Relaxed surfaces of Tb5Ni2Sb (I4/mcm)

Miller indices refer to the conventional cell with roughly a = 7.6 Å, c = 13.5 Å. A slab's termination, or an adsorbate's site, needn't be the most stable one. Unless it was free, the lattice is the bulk crystal's, which may come from another functional.

A (001) slab (8 Ni, 4 Sb and 20 Tb atoms), relaxed in r2SCAN+rVV10 with the first 16 atoms held:
32
Lattice="7.6459 0 0 0 7.6459 0 0 0 26.9912" pbc="T T F"
Tb 0 0 10.964
Ni 2.826 0.997 10.964
Ni 6.649 2.826 10.964
Tb 3.823 3.823 10.964
Ni 0.997 4.82 10.964
Ni 4.82 6.649 10.964
Tb 5.018 1.195 12.753
Tb 1.195 2.628 12.753
Tb 6.451 5.018 12.753
Tb 2.628 6.451 12.753
Sb 0 0 14.238
Sb 3.823 3.823 14.238
Tb 2.628 1.195 15.723
Tb 6.451 2.628 15.723
Tb 1.195 5.018 15.723
Tb 5.018 6.451 15.723
Sb 0 0 7.824
Sb 3.823 3.823 7.824
Tb 5.14 1.317 9.13
Tb 1.317 2.506 9.13
Tb 6.329 5.14 9.13
Tb 2.506 6.329 9.13
Tb 0 0 17.433
Tb 3.823 3.823 17.433
Ni 4.833 1.011 17.602
Ni 1.011 2.812 17.602
Ni 6.635 4.833 17.602
Ni 2.812 6.635 17.602
Tb 2.558 1.265 19.204
Tb 6.381 2.558 19.204
Tb 1.265 5.088 19.204
Tb 5.088 6.381 19.204

A (001) slab (16 Ni, 8 Sb and 40 Tb atoms), relaxed in r2SCAN+rVV10:
64
Lattice="7.6459 0 0 0 15.2918 0 0 0 28.4759" pbc="T T F"
Sb 3.786 3.875 7.837
Sb 7.609 15.24 7.837
Tb 5.144 1.39 9.14
Tb 1.321 2.433 9.14
Tb 6.329 5.046 9.214
Tb 2.541 6.393 9.219
Tb 6.364 12.721 9.219
Tb 2.506 14.069 9.214
Tb 5.092 8.971 9.265
Tb 1.269 10.144 9.265
Ni 0.97 4.842 10.945
Ni 4.842 6.715 10.91
Ni 2.853 8.668 10.877
Ni 6.676 10.447 10.877
Ni 1.019 12.4 10.91
Ni 4.793 14.273 10.945
Ni 2.86 0.963 10.952
Ni 6.683 2.86 10.952
Tb 3.744 3.868 11.004
Tb 7.586 7.58 11.035
Tb 3.763 11.534 11.035
Tb 7.567 15.247 11.004
Tb 5.03 1.27 12.738
Tb 1.207 2.553 12.738
Tb 5.039 8.902 12.741
Tb 1.216 10.213 12.741
Tb 6.443 4.972 12.76
Tb 2.636 6.513 12.756
Tb 6.459 12.602 12.756
Tb 2.621 14.143 12.76
Sb 3.823 3.855 14.238
Sb 0 7.634 14.238
Sb 3.823 11.481 14.238
Sb 0 15.26 14.238
Tb 2.616 1.27 15.738
Tb 6.439 2.553 15.738
Tb 1.202 4.972 15.715
Tb 5.01 6.513 15.72
Tb 2.607 8.902 15.734
Tb 6.43 10.213 15.734
Tb 1.187 12.602 15.72
Tb 5.025 14.143 15.715
Tb 0.06 7.58 17.441
Tb 3.883 11.534 17.441
Ni 4.786 0.963 17.524
Ni 0.963 2.86 17.524
Tb 3.902 3.868 17.472
Ni 6.676 4.842 17.531
Ni 2.853 14.273 17.531
Tb 0.079 15.247 17.472
Ni 2.804 6.715 17.566
Ni 4.793 8.668 17.599
Ni 0.97 10.447 17.599
Ni 6.627 12.4 17.566
Tb 2.554 8.971 19.211
Tb 6.377 10.144 19.211
Tb 2.502 1.39 19.336
Tb 6.324 2.433 19.336
Tb 1.317 5.046 19.262
Tb 5.105 6.393 19.257
Tb 1.282 12.721 19.257
Tb 5.14 14.069 19.262
Sb 3.86 3.875 20.639
Sb 0.037 15.24 20.639
